Relaxed structures from a DFT study of atomic B adsorbed on Ni-terminated δ-Ni2Si(100) (axes b < a < c)

They can include metastable forms and reference structures, such as a clean host or a free molecule. Learned potentials proposed many of the starting structures, and made any amorphous part.

A slab (BNi48Si24), relaxed in rev-vdW-DF2 with the first 32 atoms held:
73
Lattice="10.2355 0 0 -0.551 10.2207 0 0 0 20" pbc="T T F"
Ni 0.311 1.679 6
Ni 7.85 4.234 6
Ni 5.154 6.789 6
Ni 2.457 9.344 6
Ni 4.737 0.949 6.646
Ni 2.041 3.504 6.646
Ni 9.58 6.059 6.646
Ni 6.883 8.614 6.646
Si 9.008 0.055 6.872
Si 6.311 2.61 6.872
Si 3.615 5.165 6.872
Si 0.918 7.72 6.872
Si 2.542 1.332 7.232
Si -0.155 3.887 7.232
Si 7.384 6.443 7.232
Si 4.687 8.998 7.232
Ni 8.507 2.226 7.459
Ni 5.81 4.782 7.459
Ni 3.114 7.337 7.459
Ni 0.417 9.892 7.459
Ni 6.777 0.401 8.104
Ni 4.081 2.956 8.104
Ni 1.384 5.511 8.104
Ni 8.923 8.067 8.104
Ni 0.762 2.154 8.508
Ni 8.3 4.709 8.508
Ni 5.604 7.264 8.508
Ni 2.907 9.819 8.508
Ni 9.268 0.329 9.154
Ni 6.571 2.884 9.154
Ni 3.874 5.439 9.154
Ni 1.178 7.994 9.154
Si 2.301 3.778 9.307
Si 7.143 8.889 9.339
Si 4.998 1.219 9.356
Si 9.836 6.334 9.355
Si 8.734 2.463 9.785
Si 6.042 5.022 9.782
Si 3.341 7.582 9.782
Si 0.64 10.132 9.785
Ni 2.772 1.583 9.929
Ni 0.084 4.131 9.928
Ni 7.616 6.692 9.932
Ni 4.924 9.243 9.932
Ni 7.205 0.839 10.542
Ni 4.511 3.387 10.544
Ni 1.792 5.964 10.543
Ni 9.34 8.515 10.541
Ni 7.896 4.275 11.027
Ni 2.491 9.395 11.027
Ni 0.332 1.704 11.057
Ni 5.182 6.821 11.059
Ni 2.001 3.462 11.54
Ni 4.712 0.926 11.592
Ni 9.558 6.036 11.591
Ni 6.862 8.594 11.566
Si 3.645 5.199 12.063
Si 2.521 1.272 12.246
Ni 8.466 2.196 12.231
Si 10.02 3.866 12.245
Ni 5.829 4.72 12.237
Ni 3.049 7.354 12.237
Ni 0.385 9.853 12.231
Si 6.235 2.506 12.275
Si 7.359 6.431 12.259
Si 0.816 7.641 12.276
Si 4.674 8.974 12.259
Si 8.388 10.206 12.273
Ni 6.744 0.342 12.913
Ni 3.964 2.938 12.927
Ni 1.372 5.394 12.924
Ni 8.863 8.033 12.912
B 2.554 4.047 13.473

A slab (BNi48Si24), relaxed in rev-vdW-DF2 with the first 32 atoms held:
73
Lattice="10.2355 0 0 -0.551 10.2207 0 0 0 20" pbc="T T F"
Ni 0.311 1.679 6
Ni 7.85 4.234 6
Ni 5.154 6.789 6
Ni 2.457 9.344 6
Ni 4.737 0.949 6.646
Ni 2.041 3.504 6.646
Ni 9.58 6.059 6.646
Ni 6.883 8.614 6.646
Si 9.008 0.055 6.872
Si 6.311 2.61 6.872
Si 3.615 5.165 6.872
Si 0.918 7.72 6.872
Si 2.542 1.332 7.232
Si -0.155 3.887 7.232
Si 7.384 6.443 7.232
Si 4.687 8.998 7.232
Ni 8.507 2.226 7.459
Ni 5.81 4.782 7.459
Ni 3.114 7.337 7.459
Ni 0.417 9.892 7.459
Ni 6.777 0.401 8.104
Ni 4.081 2.956 8.104
Ni 1.384 5.511 8.104
Ni 8.923 8.067 8.104
Ni 0.762 2.154 8.508
Ni 8.3 4.709 8.508
Ni 5.604 7.264 8.508
Ni 2.907 9.819 8.508
Ni 9.268 0.329 9.154
Ni 6.571 2.884 9.154
Ni 3.874 5.439 9.154
Ni 1.178 7.994 9.154
Si 4.997 1.226 9.362
Si 2.297 3.775 9.359
Si 9.842 6.333 9.361
Si 7.154 8.9 9.417
Si 8.72 2.46 9.775
Si 6.042 5.028 9.793
Si 3.348 7.582 9.793
Si 0.639 10.118 9.774
Ni 7.623 6.695 9.945
Ni 4.927 9.25 9.945
Ni 2.776 1.573 9.957
Ni 0.072 4.134 9.956
Ni 4.494 3.406 10.535
Ni 1.811 5.95 10.535
Ni 7.174 0.882 10.559
Ni 9.38 8.487 10.558
Ni 0.371 1.743 10.882
Ni 5.222 6.861 11.043
Ni 7.871 4.188 11.079
Ni 2.41 9.363 11.078
Ni 4.67 0.912 11.585
Ni 2.023 3.487 11.594
Ni 9.547 5.991 11.584
Ni 6.888 8.62 11.659
Si 6.244 2.548 12.211
Ni 5.759 4.764 12.215
Ni 3.099 7.285 12.215
Si 0.86 7.651 12.212
Si 2.49 1.312 12.324
Ni 8.537 2.11 12.308
Si -0.173 3.837 12.324
Si 3.535 5.08 12.319
Si 7.372 6.395 12.263
Si 4.641 8.983 12.262
Ni 0.297 9.915 12.305
B 0.021 1.372 12.754
Ni 6.652 0.395 12.95
Ni 4.046 2.907 12.902
Ni 1.338 5.476 12.902
Ni 8.922 7.941 12.949
Si 8.262 10.07 12.866

A slab (BNi48Si24), relaxed in rev-vdW-DF2 with the first 32 atoms held:
73
Lattice="10.2355 0 0 -0.551 10.2207 0 0 0 20" pbc="T T F"
Ni 0.311 1.679 6
Ni 7.85 4.234 6
Ni 5.154 6.789 6
Ni 2.457 9.344 6
Ni 4.737 0.949 6.646
Ni 2.041 3.504 6.646
Ni 9.58 6.059 6.646
Ni 6.883 8.614 6.646
Si 9.008 0.055 6.872
Si 6.311 2.61 6.872
Si 3.615 5.165 6.872
Si 0.918 7.72 6.872
Si 2.542 1.332 7.232
Si -0.155 3.887 7.232
Si 7.384 6.443 7.232
Si 4.687 8.998 7.232
Ni 8.507 2.226 7.459
Ni 5.81 4.782 7.459
Ni 3.114 7.337 7.459
Ni 0.417 9.892 7.459
Ni 6.777 0.401 8.104
Ni 4.081 2.956 8.104
Ni 1.384 5.511 8.104
Ni 8.923 8.067 8.104
Ni 0.762 2.154 8.508
Ni 8.3 4.709 8.508
Ni 5.604 7.264 8.508
Ni 2.907 9.819 8.508
Ni 9.268 0.329 9.154
Ni 6.571 2.884 9.154
Ni 3.874 5.439 9.154
Ni 1.178 7.994 9.154
Si 4.995 1.226 9.359
Si 9.843 6.331 9.358
Si 7.152 8.899 9.418
Si 2.294 3.771 9.451
Si 8.707 2.467 9.773
Si 6.049 5.022 9.796
Si 3.341 7.588 9.796
Si 0.647 10.104 9.773
Ni 7.627 6.695 9.947
Ni 4.927 9.254 9.948
Ni 2.785 1.567 9.99
Ni 0.067 4.143 9.989
Ni 4.464 3.422 10.543
Ni 1.829 5.92 10.543
Ni 7.192 0.878 10.579
Ni 9.376 8.506 10.578
Ni 0.365 1.735 10.767
Ni 5.213 6.852 11.029
Ni 7.907 4.189 11.102
Ni 2.409 9.398 11.102
Ni 4.726 0.938 11.59
Ni 9.569 6.049 11.589
Ni 1.944 3.402 11.749
Ni 6.869 8.599 11.662
Si 6.371 2.565 12.242
Ni 5.777 4.767 12.193
Ni 3.101 7.303 12.194
Si 0.87 7.776 12.241
Ni 8.683 2.057 12.305
Si 3.53 5.076 12.285
Si 7.386 6.402 12.271
Si 4.648 8.997 12.271
Ni 0.239 10.056 12.304
Si 2.588 1.27 12.416
Si 10.014 3.932 12.412
B 0.544 1.923 12.665
Si 8.271 10.078 12.758
Ni 4.134 2.92 12.901
Ni 1.344 5.562 12.9
Ni 6.681 0.406 12.968
Ni 8.933 7.97 12.968
